Relaxed structures from a DFT study of Be on In's site at the I2 stacking fault on (0001) in InN (P63mc)

They can include metastable forms and reference structures, such as a clean host or a free molecule. Learned potentials proposed many of the starting structures, and made any amorphous part.

A guest at one site (BeIn95N96, charge -1), relaxed in r2SCAN:
192
Lattice="10.6427 -6.1446 0 0 12.2892 0 -1.7738 -1.0241 22.9259" pbc="T T T"
N 0.001 0.001 2.144
N 3.548 0 2.146
N 7.095 0.001 2.148
N 1.774 3.072 2.146
N 5.322 3.073 2.147
N 3.548 6.144 2.148
N 5.322 -3.074 2.151
N 8.867 -3.072 2.152
N 8.871 3.072 2.155
N -0.001 6.146 2.151
N 7.096 6.146 2.155
N 1.773 9.215 2.152
In 8.874 -5.121 2.857
In 3.548 -2.047 2.853
In 7.094 -2.045 2.857
In 1.774 1.024 2.851
In 5.32 1.024 2.851
In 8.866 1.023 2.858
In 0.001 4.096 2.853
In 3.547 4.095 2.851
In 7.094 4.096 2.855
In 1.776 7.166 2.857
In 5.319 7.166 2.858
In 0.002 10.245 2.857
N 8.88 -5.121 5.026
N 3.548 -2.046 5.02
N 7.09 -2.039 5.026
N 1.779 1.027 5.014
N 5.316 1.027 5.014
N 8.859 1.023 5.027
N 0.002 4.095 5.02
N 3.548 4.09 5.014
N 7.094 4.095 5.021
N 1.779 7.16 5.026
N 5.316 7.16 5.027
N 0.005 10.25 5.026
In 5.319 -3.077 5.723
In 8.866 -3.068 5.722
In 0.018 0.01 5.75
In 3.548 0.004 5.733
In 7.077 0.01 5.749
In 1.778 3.07 5.733
In 5.318 3.07 5.734
In 8.873 3.077 5.723
In -0.005 6.145 5.723
In 3.548 6.124 5.749
In 7.101 6.145 5.723
In 1.776 9.212 5.722
N 5.318 -3.089 7.886
N 8.857 -3.061 7.886
N 0.042 0.024 7.92
N 3.548 -0.004 7.889
N 7.053 0.024 7.92
N 1.771 3.074 7.889
N 5.325 3.074 7.89
N 8.882 3.084 7.886
N -0.016 6.15 7.886
N 3.548 6.096 7.92
N 7.112 6.15 7.886
N 1.778 9.2 7.886
In 8.887 -5.11 8.595
In 3.548 -2.053 8.587
In 7.078 -2.038 8.595
In 8.852 1.034 8.594
In -0.003 4.098 8.587
In 7.099 4.098 8.587
In 1.774 7.148 8.595
In 5.322 7.148 8.595
In 0.018 10.251 8.595
In 1.825 1.054 8.683
In 5.27 1.054 8.683
In 3.548 4.037 8.683
N 8.911 -5.099 10.766
N 3.548 -2.054 10.753
N 7.056 -2.023 10.766
N 8.827 1.045 10.766
N 5.09 1.158 10.85
N 3.548 3.829 10.85
N -0.005 4.099 10.753
N 7.101 4.099 10.753
N 1.776 7.122 10.766
N 5.319 7.122 10.766
N 0.039 10.266 10.766
N 2.006 1.158 10.85
In 7.095 -4.097 11.447
In 8.862 -1.02 11.447
In 1.821 -0.931 11.446
In 5.274 -0.931 11.446
In 0.105 2.042 11.446
In 6.991 2.042 11.446
In 1.831 5.033 11.446
In 5.264 5.033 11.446
In 8.876 5.124 11.447
In 0 8.193 11.447
In 3.548 8.185 11.447
Be 3.547 2.048 11.469
N 3.548 2.048 13.337
N 7.095 -4.097 13.622
N 1.776 -1.017 13.622
N 5.319 -1.017 13.622
N 8.871 -1.026 13.621
N 0.007 2.046 13.622
N 7.088 2.046 13.622
N 1.779 5.115 13.622
N 5.316 5.115 13.622
N 8.867 5.119 13.622
N 0 8.192 13.622
N 3.548 8.195 13.621
In 3.548 0.072 14.232
In 1.836 3.036 14.232
In 5.259 3.036 14.232
In 5.32 -3.061 14.304
In 8.88 -3.077 14.304
In 0 0 14.309
In 7.095 0 14.309
In 8.858 3.068 14.304
In 0.009 6.137 14.304
In 3.548 6.145 14.309
In 7.086 6.137 14.304
In 1.775 9.228 14.304
N 3.548 0.018 16.432
N 1.789 3.063 16.432
N 5.306 3.063 16.431
N 5.321 -3.071 16.48
N 8.871 -3.073 16.48
N -0.001 -0.001 16.483
N 7.096 -0.001 16.482
N 8.867 3.071 16.48
N 0.001 6.143 16.48
N 3.548 6.146 16.482
N 7.094 6.143 16.48
N 1.774 9.218 16.48
In 1.786 -1.015 17.148
In 5.31 -1.015 17.149
In 0.014 2.054 17.148
In 7.081 2.054 17.149
In 1.776 5.106 17.149
In 5.319 5.105 17.149
In 7.095 -4.097 17.167
In 8.869 -1.024 17.169
In 3.548 2.048 17.168
In 8.869 5.12 17.169
In 0 8.193 17.167
In 3.548 8.193 17.169
N 7.095 -4.096 19.342
N 1.778 -1.022 19.329
N 5.318 -1.022 19.329
N 8.869 -1.024 19.343
N 3.548 2.049 19.341
N 0.004 2.051 19.329
N 7.091 2.051 19.329
N 1.774 5.116 19.329
N 5.321 5.116 19.329
N 8.869 5.12 19.343
N 0 8.193 19.342
N 3.548 8.192 19.343
In 5.321 -3.069 20.031
In 8.871 -3.074 20.031
In 0.003 0.002 20.024
In 3.548 0 20.034
In 7.092 0.002 20.027
In 1.774 3.073 20.034
In 5.322 3.073 20.037
In 8.866 3.07 20.031
In 0.003 6.143 20.031
In 3.548 6.141 20.027
In 7.091 6.143 20.031
In 1.774 9.22 20.031
N 5.321 -3.072 22.205
N 8.869 -3.072 22.206
N 0.001 0 22.199
N 3.548 0 22.206
N 7.095 0.001 22.202
N 1.774 3.072 22.206
N 5.323 3.073 22.209
N 8.868 3.07 22.205
N 0.001 6.144 22.205
N 3.548 6.143 22.202
N 7.093 6.145 22.205
N 1.774 9.216 22.206
In 7.094 -4.096 22.906
In 1.773 -1.024 22.903
In 5.322 -1.024 22.904
In 8.868 -1.023 22.904
In 0 2.047 22.903
In 3.548 2.048 22.904
In 7.096 2.047 22.909
In 1.775 5.121 22.904
In 5.321 5.122 22.909
In 8.869 5.121 22.9
In 0 8.192 22.906
In 3.548 8.192 22.904

A guest at one site (BeIn95N96, charge -1), relaxed in r2SCAN:
192
Lattice="10.6427 -6.1446 0 0 12.2892 0 -1.7738 -1.0241 22.9259" pbc="T T T"
In 5.32 3.071 -0.001
N -0.001 -0.001 2.14
N 3.55 -0.001 2.141
N 1.775 3.074 2.141
N 5.317 -3.07 2.165
N 8.875 -3.075 2.166
N 7.091 0.004 2.165
N 5.317 3.069 2.168
N 8.876 3.074 2.165
N 0 6.139 2.165
N 3.549 6.139 2.165
N 7.101 6.148 2.165
N 1.775 9.223 2.167
In 1.774 1.024 2.84
In 8.883 -5.126 2.878
In 3.547 -2.034 2.878
In 7.097 -2.049 2.862
In 5.309 1.018 2.879
In 8.87 1.024 2.868
In 0.012 4.087 2.878
In 3.537 4.088 2.879
In 7.095 4.096 2.862
In 1.775 7.17 2.862
In 5.322 7.169 2.868
In 0.003 10.255 2.878
N 8.898 -5.131 5.045
N 3.543 -2.019 5.045
N 7.095 -2.048 5.027
N 1.775 1.024 4.974
N 5.294 1.014 5.045
N 8.87 1.024 5.036
N 0.024 4.077 5.045
N 3.526 4.077 5.045
N 7.097 4.097 5.027
N 1.775 7.168 5.027
N 5.322 7.168 5.036
N 0.006 10.27 5.045
In 5.311 -3.062 5.73
In 8.872 -3.074 5.728
In 7.082 0.004 5.73
In 5.321 3.071 5.728
In 8.881 3.083 5.73
In 0.004 6.13 5.73
In 3.545 6.13 5.73
In 7.111 6.149 5.73
In 1.775 9.219 5.728
In 0.056 0.031 5.809
In 3.494 0.031 5.809
In 1.775 3.009 5.809
N 8.865 -3.069 7.888
N 5.286 -3.045 7.895
N 7.054 0.018 7.895
N 5.328 3.075 7.888
N 8.906 3.099 7.895
N 0.006 6.099 7.895
N 3.543 6.099 7.895
N 7.138 6.163 7.895
N 1.775 9.211 7.888
N 0.234 0.134 7.972
N 3.316 0.134 7.972
N 1.775 2.803 7.972
In 8.974 -5.129 8.567
In 3.503 -1.955 8.566
In 7.091 -2.046 8.576
Be 1.774 1.023 8.589
In 5.218 1.016 8.566
In 8.87 1.024 8.568
In 0.06 4.01 8.566
In 3.49 4.01 8.566
In 7.101 4.099 8.576
In 1.775 7.163 8.576
In 5.322 7.168 8.568
In 0.046 10.335 8.567
N 1.774 1.024 10.46
N 8.877 -5.125 10.742
N 7.099 -2.05 10.75
N 3.548 -2.04 10.742
N 5.314 1.02 10.742
N 8.87 1.024 10.743
N 0.008 4.092 10.742
N 3.541 4.092 10.742
N 1.774 7.173 10.75
N 5.322 7.169 10.743
N 0.001 10.25 10.742
N 7.092 4.094 10.75
In 7.108 -4.104 11.431
In 1.774 -0.953 11.354
In 5.323 -1.025 11.439
In 8.882 -1.031 11.43
In 0.062 2.013 11.354
In 3.486 2.013 11.353
In 7.084 2.04 11.43
In 1.774 5.121 11.439
In 5.309 5.114 11.43
In 8.869 5.12 11.439
In 0 8.207 11.431
In 3.549 8.207 11.43
N 7.099 -4.101 13.613
N 1.774 -1.006 13.56
N 5.325 -1.026 13.619
N 8.874 -1.026 13.613
N 0.016 2.039 13.56
N 3.532 2.039 13.56
N 7.091 2.044 13.613
N 1.774 5.124 13.619
N 5.316 5.119 13.613
N 8.866 5.118 13.62
N -0.001 8.198 13.613
N 3.549 8.198 13.613
In 5.327 -3.074 14.308
In 8.888 -3.084 14.283
In 0.005 0.002 14.289
In 3.543 0.002 14.289
In 7.099 -0.005 14.309
In 1.774 3.067 14.289
In 5.302 3.061 14.283
In 8.863 3.07 14.309
In 0.002 6.15 14.308
In 3.546 6.15 14.309
In 7.091 6.14 14.309
In 1.774 9.239 14.283
N 5.323 -3.073 16.482
N 8.874 -3.075 16.465
N 0.001 0.001 16.469
N 3.547 0.001 16.469
N 7.096 -0.002 16.483
N 1.774 3.071 16.469
N 5.316 3.069 16.464
N 8.866 3.071 16.483
N 0 6.146 16.482
N 3.547 6.146 16.483
N 7.093 6.143 16.483
N 1.774 9.223 16.465
In 7.099 -4.095 17.168
In 1.774 -1.022 17.168
In 5.32 -1.023 17.171
In 8.871 -1.028 17.17
In 0.002 2.048 17.168
In 3.546 2.047 17.169
In 7.089 2.049 17.17
In 1.774 5.118 17.171
In 5.319 5.115 17.17
In 8.871 5.121 17.168
In 0.003 8.196 17.168
In 3.545 8.196 17.17
N 7.095 -4.095 19.342
N 1.776 -1.024 19.342
N 5.322 -1.025 19.345
N 8.87 -1.024 19.344
N 0.001 2.049 19.342
N 3.549 2.049 19.342
N 7.092 2.048 19.344
N 1.774 5.121 19.345
N 5.32 5.118 19.344
N 8.869 5.12 19.342
N 0.002 8.192 19.342
N 3.548 8.193 19.344
In 5.322 -3.072 20.046
In 8.868 -3.072 20.042
In 0 0 20.038
In 3.549 0.001 20.042
In 7.095 0 20.045
In 1.776 3.073 20.042
In 5.321 3.072 20.05
In 8.869 3.07 20.038
In 0 6.145 20.046
In 3.548 6.145 20.045
In 7.094 6.145 20.038
In 1.774 9.216 20.042
N 5.322 -3.072 22.219
N 8.867 -3.072 22.211
N 0.001 0 22.206
N 3.55 0.002 22.211
N 7.096 0 22.217
N 1.777 3.073 22.211
N 5.322 3.072 22.222
N 8.87 3.069 22.208
N 0 6.144 22.219
N 3.548 6.145 22.217
N 7.093 6.146 22.208
N 1.773 9.214 22.211
In 3.546 -4.096 22.922
In 7.097 -4.098 22.923
In 1.776 -1.025 22.907
In 5.32 -1.022 22.922
In 0.001 2.05 22.907
In 7.099 2.048 22.922
In -1.774 5.118 22.922
In 1.775 5.118 22.922
In 5.324 5.123 22.922
In 8.867 5.119 22.905
In 0 8.195 22.923

A guest at one site (BeIn95N96, charge -1), relaxed in r2SCAN:
192
Lattice="10.6427 -6.1446 0 0 12.2892 0 -1.7738 -1.0241 22.9259" pbc="T T T"
N 5.32 -3.071 2.141
N 8.87 -3.073 2.138
N 0.001 0 2.144
N 3.548 0.001 2.144
N 7.095 0.001 2.144
N 1.775 3.072 2.144
N 5.322 3.072 2.138
N 8.872 3.073 2.141
N 0.001 6.142 2.141
N 3.549 6.143 2.144
N 7.097 6.146 2.141
N 1.774 9.218 2.138
In 8.87 -5.12 2.843
In 3.547 -2.048 2.842
In 7.096 -2.05 2.839
In 1.774 1.024 2.844
In 5.321 1.026 2.843
In 8.871 1.024 2.84
In 0 4.095 2.842
In 3.55 4.095 2.843
In 7.096 4.097 2.837
In 1.773 7.169 2.839
In 5.323 7.17 2.84
In 0.002 10.241 2.843
N 8.87 -5.12 5.013
N 7.094 -2.051 5.011
N 3.545 -2.046 5.012
N 1.774 1.024 5.014
N 5.321 1.027 5.014
N 8.873 1.024 5.012
N 0.001 4.093 5.012
N 3.55 4.094 5.014
N 7.099 4.098 5.008
N 1.771 7.169 5.011
N 5.323 7.172 5.012
N 0.001 10.241 5.013
In 5.317 -3.069 5.719
In 8.869 -3.073 5.72
In 0.001 0 5.719
In 3.547 0.001 5.72
In 7.096 0 5.709
In 1.775 3.071 5.72
In 5.329 3.076 5.721
In 8.87 3.073 5.718
In 0.001 6.138 5.719
In 3.548 6.145 5.709
In 7.097 6.145 5.718
In 1.773 9.217 5.72
N 5.306 -3.063 7.889
N 8.866 -3.074 7.887
N 0.001 0 7.885
N 3.549 0.004 7.887
N 7.096 0 7.874
N 1.778 3.071 7.887
N 5.339 3.082 7.89
N 8.873 3.07 7.886
N 0.001 6.126 7.889
N 3.548 6.145 7.874
N 7.096 6.149 7.886
N 1.771 9.215 7.887
In 8.872 -5.122 8.604
In 3.531 -2.038 8.616
In 7.089 -2.046 8.586
In 1.772 1.023 8.605
In 5.328 1.029 8.586
In 8.871 1.018 8.585
In 0.001 4.076 8.616
In 3.555 4.099 8.586
In 7.114 4.107 8.616
In 1.773 7.162 8.586
In 5.317 7.173 8.585
In 0.001 10.244 8.604
N 8.867 -5.119 10.766
N 3.507 -2.024 10.793
N 7.079 -2.041 10.755
N 1.777 1.025 10.766
N 5.336 1.035 10.755
N 8.872 1.006 10.754
N 0.001 4.048 10.793
N 3.565 4.103 10.755
N 7.138 4.121 10.793
N 1.772 7.151 10.755
N 5.308 7.179 10.754
N 0.001 10.238 10.765
In 7.09 -4.093 11.46
In 5.304 -1.014 11.472
In 8.869 -1.045 11.471
In 3.554 2.051 11.46
In 7.114 2.058 11.471
In 1.775 5.1 11.472
In 5.34 5.131 11.471
In 0.001 8.186 11.46
In 3.53 8.202 11.471
In 1.724 -0.995 11.564
In 0.001 1.989 11.564
In 8.921 5.15 11.564
N 7.085 -4.091 13.625
N 8.871 -1.072 13.643
N 5.28 -1.002 13.643
N 3.559 2.054 13.625
N 7.137 2.073 13.643
N 1.773 5.072 13.643
N 5.364 5.143 13.643
N 0.001 8.18 13.625
N 3.507 8.217 13.643
N 1.545 -0.892 13.733
N 0 1.783 13.734
N 9.099 5.252 13.734
In 8.919 -3.162 14.319
In 5.312 -3.067 14.32
In 3.446 0.001 14.319
In 7.096 0 14.321
In 1.725 2.982 14.319
In 5.332 3.078 14.32
In 8.922 3.159 14.319
In 0 6.132 14.32
In 3.548 6.144 14.321
In 7.198 6.146 14.319
In 1.722 9.304 14.319
Be 0 -0.001 14.355
N 0 0 16.21
N 5.318 -3.07 16.488
N 8.87 -3.081 16.488
N 3.541 0.003 16.488
N 7.096 -0.001 16.49
N 1.774 3.064 16.488
N 5.326 3.074 16.489
N 8.876 3.076 16.489
N 0.001 6.139 16.488
N 3.548 6.144 16.49
N 7.102 6.148 16.489
N 1.768 9.22 16.488
In 1.712 -0.989 17.09
In 0.001 1.976 17.09
In 8.932 5.156 17.09
In 7.093 -4.095 17.169
In 5.31 -1.019 17.166
In 8.87 -1.037 17.166
In 3.551 2.049 17.169
In 7.106 2.055 17.166
In 1.774 5.107 17.166
In 5.334 5.126 17.166
In 0.001 8.189 17.169
In 3.537 8.2 17.166
N 7.094 -4.095 19.343
N 1.76 -1.016 19.292
N 5.32 -1.024 19.342
N 8.87 -1.027 19.342
N 0.001 2.031 19.292
N 3.55 2.049 19.344
N 7.098 2.049 19.342
N 1.774 5.118 19.342
N 5.324 5.121 19.342
N 8.885 5.129 19.292
N 0.001 8.19 19.343
N 3.547 8.194 19.342
In 5.322 -3.072 20.03
In 8.882 -3.082 20.01
In 0.001 0 20.027
In 3.534 -0.006 20.01
In 7.096 0 20.028
In 1.762 3.062 20.01
In 5.322 3.072 20.03
In 8.872 3.087 20.01
In 0.001 6.144 20.03
In 3.548 6.144 20.028
In 7.11 6.139 20.009
In 1.772 9.232 20.01
N 5.322 -3.072 22.206
N 8.874 -3.075 22.191
N 0.001 0 22.202
N 3.544 -0.003 22.191
N 7.096 0 22.204
N 1.77 3.07 22.191
N 5.322 3.072 22.205
N 8.87 3.077 22.191
N 0.001 6.144 22.206
N 3.548 6.144 22.204
N 7.1 6.142 22.191
N 1.774 9.222 22.191
In 7.099 -4.099 22.888
In 1.774 -1.024 22.897
In 5.319 -1.022 22.894
In 8.869 -1.028 22.892
In 0.001 2.048 22.897
In 3.545 2.046 22.888
In 7.1 2.05 22.892
In 1.775 5.116 22.894
In 5.325 5.123 22.892
In 8.87 5.12 22.897
In 0.001 8.196 22.888
In 3.545 8.195 22.892

A guest at one site (BeIn95N96, charge -1), relaxed in r2SCAN:
192
Lattice="10.6427 -6.1446 0 0 12.2892 0 -1.7738 -1.0241 22.9259" pbc="T T T"
In 5.321 -3.072 0
In 8.871 -3.087 0.017
In 3.534 0.006 0.017
In 7.095 0 0.006
In 1.772 3.058 0.017
In 5.322 3.073 0
In 8.881 3.082 0.017
In 0 6.145 0
In 3.548 6.145 0.006
In 7.109 6.151 0.017
In 1.762 9.227 0.017
N 0 0.001 2.118
N 5.324 -3.073 2.164
N 8.875 -3.102 2.184
N 3.519 0.011 2.184
N 7.096 0.001 2.175
N 1.769 3.043 2.184
N 5.319 3.071 2.164
N 8.893 3.093 2.183
N 0 6.148 2.164
N 3.548 6.145 2.175
N 7.124 6.155 2.183
N 1.751 9.237 2.184
In 7.107 -2.058 2.869
In 3.547 -2.048 2.862
In 5.307 1.019 2.869
In 8.872 1.04 2.869
In 0 4.097 2.862
In 3.536 4.087 2.869
In 7.096 4.097 2.861
In 1.771 7.185 2.869
In 5.337 7.164 2.869
In 8.923 -5.151 2.952
In 1.72 0.993 2.953
In 0 10.304 2.952
N 3.559 -2.054 5.02
N 7.134 -2.074 5.034
N 5.279 1.004 5.035
N 8.873 1.072 5.035
N 0 4.11 5.02
N 3.509 4.07 5.035
N 7.084 4.091 5.02
N 5.364 7.149 5.035
N 1.77 7.216 5.034
N 9.099 -5.253 5.117
N 1.544 0.892 5.118
N 0 10.507 5.117
In 8.921 -3.159 5.702
In 5.331 -3.077 5.71
Be 0.001 0.001 5.737
In 3.446 0 5.702
In 7.096 0.001 5.703
In 1.723 2.985 5.702
In 5.313 3.068 5.71
In 8.919 3.162 5.702
In 3.548 6.145 5.703
In 7.197 6.144 5.702
In 0 6.155 5.71
In 1.724 9.306 5.702
N 0 0.001 7.593
N 5.327 -3.075 7.878
N 8.877 -3.075 7.871
N 3.541 -0.004 7.871
N 7.096 0.001 7.872
N 1.766 3.069 7.871
N 5.316 3.07 7.878
N 8.869 3.082 7.871
N 3.548 6.145 7.872
N 7.103 6.14 7.871
N 0 6.152 7.878
N 1.775 9.226 7.871
In 8.93 -5.155 8.474
In 1.713 0.989 8.474
In 0 10.312 8.474
In 7.109 -2.054 8.554
In 3.551 -2.049 8.56
In 5.309 1.016 8.554
In 8.868 1.04 8.554
In 0 4.1 8.56
In 3.534 4.091 8.554
In 7.093 4.095 8.56
In 1.776 7.184 8.554
In 5.334 7.161 8.554
N 8.885 -5.129 10.682
N 3.552 -2.05 10.74
N 7.102 -2.049 10.736
N 1.758 1.015 10.681
N 5.317 1.02 10.736
N 8.867 1.031 10.736
N 0 4.102 10.74
N 3.541 4.095 10.736
N 7.091 4.094 10.741
N 1.776 7.175 10.736
N 5.326 7.164 10.736
N 0 10.26 10.682
In 7.115 -4.107 11.408
In 1.77 -1.021 11.413
In 5.326 -1.028 11.436
In 8.871 -1.017 11.435
In 0 2.044 11.413
In 3.527 2.037 11.408
In 7.089 2.047 11.435
In 1.772 5.127 11.436
In 5.316 5.116 11.435
In 8.873 5.123 11.412
In 0 8.216 11.408
In 3.554 8.191 11.435
N 7.102 -4.099 13.596
N 1.773 -1.023 13.599
N 5.323 -1.026 13.616
N 8.87 -1.02 13.615
N 0 2.048 13.599
N 3.539 2.044 13.595
N 7.092 2.047 13.616
N 1.773 5.124 13.616
N 5.318 5.119 13.616
N 8.87 5.122 13.598
N 0 8.201 13.596
N 3.551 8.192 13.615
In 5.329 -3.076 14.308
In 8.871 -3.072 14.305
In 0 0.001 14.302
In 3.546 -0.001 14.307
In 7.095 -0.001 14.317
In 1.772 3.072 14.307
In 5.312 3.067 14.306
In 8.868 3.075 14.305
In 3.547 6.145 14.317
In 7.096 6.143 14.305
In 0 6.154 14.308
In 1.775 9.22 14.305
N 5.322 -3.073 16.483
N 8.87 -3.071 16.479
N 0.001 0.001 16.477
N 3.548 0.001 16.482
N 7.095 -0.001 16.489
N 1.774 3.073 16.482
N 5.317 3.07 16.48
N 8.869 3.072 16.479
N 0 6.146 16.483
N 3.546 6.146 16.489
N 7.094 6.145 16.479
N 1.775 9.217 16.479
In 7.097 -4.095 17.18
In 1.774 -1.024 17.179
In 5.32 -1.025 17.185
In 8.87 -1.024 17.186
In 0 2.049 17.179
In 3.546 2.048 17.187
In 7.093 2.049 17.179
In 1.772 5.121 17.185
In 5.321 5.119 17.179
In 8.869 5.121 17.174
In 0.001 8.195 17.18
In 3.548 8.195 17.186
N 7.097 -4.093 19.349
N 1.775 -1.026 19.348
N 7.092 2.049 19.348
N -0.001 2.051 19.348
N 5.32 5.118 19.348
N 8.869 5.121 19.343
N 0.003 8.193 19.349
N 5.321 -1.024 19.356
N 8.869 -1.024 19.359
N 3.547 2.048 19.36
N 1.773 5.121 19.356
N 3.548 8.194 19.359
In 0.001 0.001 20.045
In 8.869 3.072 20.045
In 7.094 6.145 20.045
In 5.325 -3.073 20.06
In 8.869 -3.074 20.062
In 3.545 -0.002 20.061
In 7.094 0.003 20.059
In 1.77 3.072 20.061
In 5.323 3.074 20.062
In 0.001 6.148 20.06
In 3.55 6.143 20.059
In 1.772 9.219 20.062
N 5.328 -3.074 22.23
N 8.869 -3.078 22.232
N 0.001 0.001 22.205
N 3.543 -0.004 22.23
N 7.094 0.007 22.229
N 1.767 3.071 22.23
N 5.326 3.075 22.232
N 8.869 3.072 22.205
N 3.552 6.141 22.229
N 7.094 6.145 22.205
N 0.001 6.152 22.23
N 1.769 9.22 22.232
In 8.869 -7.168 22.908

A guest at one site (BeIn95N96, charge -1), relaxed in r2SCAN:
192
Lattice="10.6427 -6.1446 0 0 12.2892 0 -1.7738 -1.0241 22.9259" pbc="T T T"
N 5.32 -3.071 2.141
N 8.868 -3.071 2.142
N 0.016 0.009 2.092
N 3.533 0.009 2.091
N 7.094 0.001 2.141
N 1.774 3.055 2.091
N 5.323 3.073 2.142
N 8.871 3.074 2.142
N 0.001 6.143 2.141
N 3.548 6.143 2.141
N 7.098 6.146 2.142
N 1.775 9.215 2.142
In 8.884 -5.126 2.809
In 3.546 -2.032 2.809
In 7.095 -2.047 2.828
In 1.775 1.025 2.827
In 5.308 1.019 2.809
In 8.869 1.024 2.827
In 0.013 4.087 2.809
In 3.536 4.087 2.809
In 7.096 4.097 2.828
In 1.775 7.169 2.828
In 5.322 7.169 2.828
In 0.003 10.256 2.809
N 8.873 -5.122 4.99
N 3.549 -2.043 4.99
N 7.096 -2.047 5.004
N 1.775 1.025 5.001
N 5.318 1.022 4.99
N 8.869 1.024 5.003
N 0.005 4.095 4.99
N 3.544 4.095 4.99
N 7.095 4.096 5.004
N 1.775 7.169 5.004
N 5.321 7.169 5.003
N 0.001 10.246 4.99
In 5.32 -3.07 5.691
In 8.873 -3.073 5.686
In 0.001 0 5.694
In 3.549 0 5.696
In 7.092 0.002 5.693
In 1.775 3.073 5.696
In 5.318 3.07 5.687
In 8.872 3.074 5.69
In 0.001 6.142 5.691
In 3.548 6.141 5.693
In 7.098 6.147 5.69
In 1.775 9.22 5.686
N 5.323 -3.073 7.865
N 8.87 -3.071 7.862
N 0.001 0.001 7.867
N 3.55 0 7.868
N 7.095 0.002 7.869
N 1.775 3.074 7.868
N 5.319 3.071 7.862
N 8.87 3.072 7.864
N 0.001 6.146 7.865
N 3.549 6.143 7.869
N 7.096 6.145 7.864
N 1.776 9.217 7.862
In 8.869 -5.119 8.565
In 3.55 -2.05 8.568
In 7.096 -2.048 8.569
In 1.776 1.025 8.567
In 5.322 1.025 8.573
In 8.87 1.025 8.57
In 0 4.099 8.568
In 3.549 4.096 8.573
In 7.094 4.095 8.563
In 1.774 7.17 8.569
In 5.323 7.169 8.57
In 0.002 10.24 8.565
N 8.868 -5.119 10.74
N 3.552 -2.05 10.743
N 7.095 -2.049 10.747
N 1.776 1.025 10.741
N 8.871 1.024 10.749
N 0 4.101 10.743
N 7.092 4.095 10.74
N 1.773 7.169 10.747
N 5.322 7.17 10.749
N 0.001 10.239 10.74
N 5.322 1.026 10.751
N 3.55 4.096 10.751
In 1.776 -1.025 11.448
In 0 2.051 11.448
In 8.868 5.12 11.446
In 7.098 -4.097 11.464
In 5.321 -1.023 11.462
In 8.869 -1.025 11.462
In 3.546 2.047 11.466
In 7.098 2.05 11.462
In 1.775 5.119 11.462
In 5.324 5.122 11.462
In 0.001 8.195 11.464
In 3.546 8.193 11.462
N 7.101 -4.099 13.64
N 1.775 -1.025 13.613
N 5.317 -1.021 13.637
N 8.869 -1.029 13.637
N 0 2.049 13.613
N 3.543 2.045 13.641
N 7.101 2.051 13.637
N 1.775 5.115 13.637
N 5.327 5.124 13.637
N 8.868 5.12 13.612
N 0.001 8.199 13.639
N 3.543 8.195 13.637
In 5.323 -3.073 14.34
In 0 0 14.321
In 7.095 0 14.346
In 5.321 3.072 14.341
In 0 6.146 14.34
In 3.548 6.144 14.346
In 8.881 -3.081 14.356
In 3.535 -0.006 14.356
In 1.762 3.064 14.356
In 8.871 3.087 14.356
In 7.109 6.139 14.356
In 1.773 9.232 14.356
N 5.319 -3.071 16.505
N 8.893 -3.092 16.523
N 0 0 16.457
N 3.519 -0.01 16.523
N 7.095 0 16.514
N 1.751 3.053 16.523
N 5.324 3.074 16.505
N 8.875 3.103 16.522
N 0 6.142 16.505
N 3.548 6.145 16.514
N 7.124 6.134 16.522
N 1.769 9.247 16.523
In 7.096 -4.097 17.202
In 5.307 -1.018 17.209
In 8.872 -1.04 17.209
In 3.547 2.048 17.202
In 7.108 2.059 17.209
In 1.771 5.105 17.209
In 5.337 5.126 17.209
In 0 8.194 17.202
In 3.536 8.203 17.209
In 1.72 -0.993 17.291
In 0 1.986 17.291
In 8.923 5.152 17.292
N 7.086 -4.091 19.361
N 8.873 -1.071 19.375
N 5.279 -1.003 19.375
N 3.558 2.054 19.361
N 7.135 2.075 19.375
N 1.771 5.074 19.375
N 5.364 5.141 19.375
N 0 8.182 19.361
N 3.509 8.219 19.375
N 1.544 -0.891 19.456
N 0 1.783 19.456
N 9.1 5.254 19.457
In 8.92 -3.16 20.042
In 5.313 -3.067 20.048
In 3.445 0 20.042
In 7.095 0 20.044
In 1.723 2.984 20.042
In 5.33 3.077 20.048
In 8.92 3.161 20.043
In 0 6.135 20.048
In 3.548 6.145 20.044
In 7.198 6.145 20.043
In 1.723 9.306 20.042
Be -0.001 0 20.077
N 0 0 21.934
N 5.318 -3.07 22.216
N 8.87 -3.08 22.213
N 3.54 0.003 22.213
N 7.095 0 22.214
N 1.773 3.065 22.213
N 5.326 3.075 22.217
N 8.876 3.077 22.213
N 0 6.14 22.216
N 3.548 6.145 22.214
N 7.103 6.148 22.213
N 1.768 9.222 22.213
In -1.711 -0.988 22.815
In 1.712 -0.988 22.815
In 0 1.977 22.815
In 7.094 -4.095 22.894
In 5.31 -1.018 22.89
In 8.87 -1.037 22.891
In 3.549 2.049 22.893
In 7.107 2.055 22.891
In 1.774 5.108 22.89
In 5.333 5.127 22.891
In 0.001 8.191 22.894
In 3.537 8.2 22.891
